Relaxed surfaces of CsBC2F8 (P21/m)

Miller indices refer to the conventional cell with roughly a = 6.0 Å, b = 7.6 Å, c = 8.3 Å, beta = 100.5°. A slab's termination, or an adsorbate's site, needn't be the most stable one. Unless it was free, the lattice is the bulk crystal's, which may come from another functional.

A (001) slab (4 B, 8 C, 4 Cs and 32 F atoms), relaxed in r2SCAN:
48
Lattice="5.9657 0 0 0 7.5165 0 0 0 32.5346" pbc="T T F"
F 2.05 1.879 8.237
F 3.876 0.792 8.651
F 3.876 2.966 8.651
C 3.143 1.879 9.036
F 0.541 0.792 10.492
F 0.541 2.966 10.492
Cs 4.673 5.637 10.461
B 2.811 1.879 10.655
C 1.206 1.879 10.972
F 3.365 0.728 11.257
F 3.365 3.03 11.257
F 1.866 5.637 12.216
F 0.968 1.879 12.323
F 5.425 4.49 13.267
F 5.425 6.785 13.267
C 1.621 5.637 13.564
B 0.013 5.637 13.865
Cs 4.103 1.879 14.059
F 2.28 4.553 14.052
F 2.28 6.722 14.052
C 5.628 5.637 15.484
F 4.892 4.556 15.874
F 4.892 6.719 15.874
F 0.49 1.879 16.226
F 0.749 5.637 16.308
F 2.313 0.797 16.66
F 2.313 2.961 16.66
C 1.576 1.879 17.05
F 4.925 0.795 18.482
F 4.925 2.964 18.482
Cs 3.102 5.637 18.476
B 1.226 1.879 18.67
C 5.584 1.879 18.971
F 1.78 0.731 19.268
F 1.78 3.027 19.268
F 0.271 5.637 20.212
F 5.339 1.879 20.319
F 3.84 4.487 21.277
F 3.84 6.788 21.277
C 0.033 5.637 21.562
B 4.394 5.637 21.88
F 0.698 4.551 22.043
F 0.698 6.724 22.043
Cs 2.531 1.879 22.073
C 4.061 5.637 23.499
F 3.329 4.55 23.884
F 3.329 6.724 23.884
F 5.154 5.637 24.297

A (001) slab (4 B, 8 C, 4 Cs and 32 F atoms), relaxed in r2SCAN:
48
Lattice="5.9657 0 0 0 7.5165 0 0 0 32.5188" pbc="T T F"
F 3.533 5.637 8.283
F 1.058 4.476 9.275
F 1.058 6.799 9.275
C 3.214 5.637 9.593
B 1.596 5.637 9.851
Cs 5.717 1.879 10.091
F 3.851 4.548 10.13
F 3.851 6.727 10.13
C 1.224 5.637 11.475
F 0.48 4.555 11.861
F 0.48 6.72 11.861
F 2.091 1.879 12.199
F 2.294 5.637 12.324
F 3.911 0.798 12.648
F 3.911 2.96 12.648
C 3.172 1.879 13.034
F 0.542 0.794 14.446
F 0.542 2.964 14.446
Cs 4.673 5.637 14.443
B 2.807 1.879 14.652
C 1.198 1.879 14.942
F 3.358 0.73 15.249
F 3.358 3.028 15.249
F 1.872 5.637 16.233
F 0.942 1.879 16.285
F 5.422 4.488 17.27
F 5.422 6.787 17.27
C 1.617 5.637 17.577
B 0.007 5.637 17.867
Cs 4.108 1.879 18.076
F 2.272 4.552 18.073
F 2.272 6.722 18.073
C 5.608 5.637 19.484
F 4.869 4.557 19.871
F 4.869 6.718 19.871
F 0.521 1.879 20.195
F 0.723 5.637 20.32
F 2.335 0.797 20.658
F 2.335 2.961 20.658
C 1.59 1.879 21.043
F 4.929 0.789 22.388
F 4.929 2.969 22.388
Cs 3.063 5.637 22.427
B 1.218 1.879 22.667
C 5.567 1.879 22.925
F 1.757 0.717 23.244
F 1.757 3.041 23.244
F 5.248 1.879 24.236

A (10-1) slab (4 B, 8 C, 4 Cs and 32 F atoms), relaxed in r2SCAN:
48
Lattice="7.5165 0 0 0 9.1571 0 0 0 27.6763" pbc="T T F"
F 1.879 7.823 8.285
F 0.794 5.977 8.676
F 2.964 5.977 8.676
C 1.879 6.687 9.064
F 4.554 3.391 9.889
F 6.721 3.391 9.889
Cs 1.879 1.542 10.135
B 1.879 7.104 10.638
C 5.637 3.406 10.713
F 0.73 7.888 10.885
F 3.028 7.888 10.885
F 1.879 4.587 11.051
F 5.637 4.646 11.283
F 4.49 1.357 11.589
F 6.785 1.357 11.589
C 1.879 5.803 11.665
B 5.637 2.152 11.794
Cs 5.637 7.669 12.385
F 0.797 5.773 12.501
F 2.961 5.773 12.501
C 5.637 2.646 13.352
F 1.879 1.283 13.466
F 4.552 3.389 13.7
F 6.723 3.389 13.7
F 0.794 8.629 13.977
F 2.965 8.629 13.977
F 5.637 1.577 14.21
C 1.879 0.214 14.324
F 4.555 6.244 15.175
F 6.719 6.244 15.175
Cs 1.879 4.348 15.291
B 1.879 0.708 15.883
C 5.637 6.214 16.012
F 0.732 1.503 16.087
F 3.027 1.503 16.087
F 1.879 7.371 16.393
F 5.637 7.43 16.626
F 4.488 4.129 16.791
F 6.787 4.129 16.791
B 5.637 4.913 17.038
C 1.879 8.611 16.963
Cs 5.637 1.318 17.541
F 0.796 8.626 17.788
F 2.963 8.626 17.788
C 5.637 5.33 18.613
F 4.552 6.04 19
F 6.723 6.04 19
F 5.637 4.195 19.391

A (010) slab (4 B, 8 C, 4 Cs and 32 F atoms), relaxed in r2SCAN:
48
Lattice="5.9657 0 0 1.5756 8.0362 0 0 0 29.9532" pbc="T T F"
F 2.645 7.21 8.054
F 1.778 4.579 8.369
F 5.475 6.678 8.508
F 3.893 4.242 8.693
C 2.819 4.951 9.159
B 3.054 6.585 9.231
Cs 6.096 1.895 9.432
C 4.622 6.97 9.506
F 3.178 0.297 9.705
F 2.294 7.088 10.322
F 2.544 4.4 10.384
F 5.142 6.394 10.63
F 2.091 2.034 12.047
F 5.178 3.724 11.973
F 4.95 1.068 12.066
F 2.438 0.073 12.916
Cs 1.3 6.256 13.04
C 2.712 1.4 13.084
B 4.323 1.673 13.176
C 4.695 3.284 13.176
F 3.655 4.117 13.462
F 5.666 3.607 14.078
F 2.033 1.773 14.201
F 4.796 1.075 14.357
F 2.745 6.961 15.596
F 5.508 6.263 15.752
F 1.875 4.43 15.875
F 3.886 3.919 16.491
C 2.846 4.752 16.777
B 3.218 6.364 16.777
Cs 6.241 1.78 16.913
C 4.829 6.636 16.869
F 5.103 7.964 17.037
F 5.45 6.002 17.906
F 2.592 6.968 17.888
F 2.363 4.313 17.981
F 2.4 1.642 19.323
F 5.247 0.948 19.631
F 4.998 3.636 19.569
F 4.363 7.739 20.248
C 2.919 1.066 20.447
Cs 1.445 6.141 20.521
B 4.488 1.451 20.722
C 4.723 3.085 20.794
F 3.649 3.794 21.26
F 2.066 1.358 21.445
F 5.764 3.458 21.584
F 4.896 0.826 21.899

A (110) slab (6 B, 12 C, 6 Cs and 48 F atoms), relaxed in r2SCAN with the first 26 atoms held:
72
Lattice="8.1892 0 0 -1.1478 9.5273 0 0 0 31.1509" pbc="T T F"
F 4.865 4.033 12.809
F -0.12 6.759 13.724
F 4.865 2.321 14.142
C 5.219 3.633 14.06
F 6.587 3.645 14.076
F 2.356 3.835 14.321
Cs 4.065 8.637 14.369
F 2.314 0.729 14.688
F 7.843 0.798 14.667
F 2.432 5.84 15.133
F 5.092 5.877 15.071
C 2.956 4.588 15.287
B 4.613 4.566 15.259
B 0.132 0.296 15.892
C 1.789 0.274 15.864
F 1.166 8.55 16.018
F 6.695 8.512 16.079
F 2.432 4.133 16.463
F 5.092 4.064 16.484
F 2.39 1.026 16.83
Cs -0.467 5.753 16.782
F -0.12 2.541 17.009
F 6.348 1.217 17.075
C 7.716 1.229 17.09
F 3.718 7.63 17.427
F 8.069 0.829 18.342
F 6.437 0.263 8.272
F 3.726 0.581 9.287
C 5.428 9.513 9.584
F 4.993 8.221 9.743
F 6.773 9.473 9.819
Cs 5.266 5.119 9.959
F -0.296 6.526 10.051
F 2.388 6.822 10.24
F 6.341 2.337 10.277
C 4.207 1.037 10.459
B 5.848 1.046 10.59
F 3.664 2.301 10.602
F 2.319 4.823 11.067
B 0.196 6.146 11.302
C 1.846 6.107 11.251
F 3.596 0.296 11.431
F -0.281 4.85 11.617
F 6.207 0.723 11.915
Cs 0.776 2.07 12.151
F 2.476 6.542 12.381
F 6.437 7.252 12.38
F 0.071 8.437 12.369
C -0.385 7.159 12.45
C 3.983 7.23 18.701
F 3.527 5.952 18.782
F 5.35 7.137 18.771
F 1.122 7.847 18.77
Cs 3.97 2.792 18.999
F 6.727 4.139 19.236
F 5.027 0.012 19.534
F 1.149 4.566 19.72
B 3.401 8.244 19.849
C 1.752 8.282 19.9
F 2.427 0.038 20.084
F 1.082 2.561 20.549
B 7.087 3.816 20.561
C 0.539 3.825 20.692
F 6.594 2.525 20.874
F 1.21 7.567 20.911
F 3.894 7.863 21.1
Cs 6.521 9.27 21.192
F 5.014 4.916 21.332
F 6.794 6.168 21.408
C 6.359 4.876 21.567
F 1.02 4.281 21.863
F 6.498 4.599 22.879

A (11-1) slab (6 B, 12 C, 6 Cs and 48 F atoms), relaxed in r2SCAN:
72
Lattice="9.1571 0 0 2.8601 9.1601 0 0 0 30.4976" pbc="T T F"
F 6.696 4.96 8.501
F 6.189 2.959 9.168
F 8.708 0.595 9.377
C 6.42 4.233 9.601
F 4.233 5.433 9.639
F 4.246 8.664 9.757
F 7.606 4.164 10.296
C 0.302 0.061 10.363
B 5.164 4.82 10.487
F 1.441 2.183 10.878
Cs 10.69 5.137 10.913
F 11.587 8.165 10.853
Cs 4.413 0.799 11.139
F 6.471 6.884 11.131
F 4.525 3.756 11.176
B 0.761 1.122 11.516
C 5.659 5.897 11.618
F 7.433 1.612 11.791
F 4.605 6.546 12.201
F 1.65 0.476 12.401
C 8.649 1.711 12.393
F 6.349 5.34 12.65
F 8.786 3.036 12.706
F 9.368 7.828 12.654
F 8.499 1.084 13.597
F 2.376 3.67 13.592
F 9.06 5.896 13.58
F 7.068 8.519 13.819
C 9.194 7.225 13.868
F 4.139 2.482 14.028
F 10.401 7.329 14.491
C 3.061 3.087 14.613
B 7.915 7.837 14.716
F 2.269 2.074 15.058
Cs 4.289 8.174 15.088
F 4.234 5.178 15.163
F 7.207 6.791 15.334
F 6.312 0.735 15.439
Cs 7.151 3.796 15.409
B 3.526 4.132 15.781
C 8.379 8.882 15.885
F 10.197 4.64 16.007
F 4.441 0.327 16.469
C 2.246 4.744 16.63
F 4.372 3.451 16.678
F 9.239 1.725 16.9
F 2.381 6.073 16.918
F 9.065 8.3 16.906
F 2.072 4.141 17.844
F 5.091 6.629 17.848
F 11.812 8.933 17.792
C 9.088 1.098 18.105
F 6.931 2.333 18.097
F 6.836 5.424 18.297
F 1.148 1.197 18.707
C 5.781 6.072 18.879
B 7.819 1.687 18.982
F 6.915 8.214 19.322
Cs 4.168 2.01 19.358
F 4.969 5.085 19.366
F 7.139 0.626 19.619
F 9.01 3.804 19.645
Cs 9.907 6.832 19.584
B 6.277 7.149 20.011
C 8.278 2.748 20.135
F 3.835 7.805 20.202
F 7.195 3.305 20.741
F 7.207 6.536 20.858
C 5.021 7.736 20.896
F 9.03 2.214 21.121
F 5.251 9.011 21.33
F 4.744 7.009 21.997
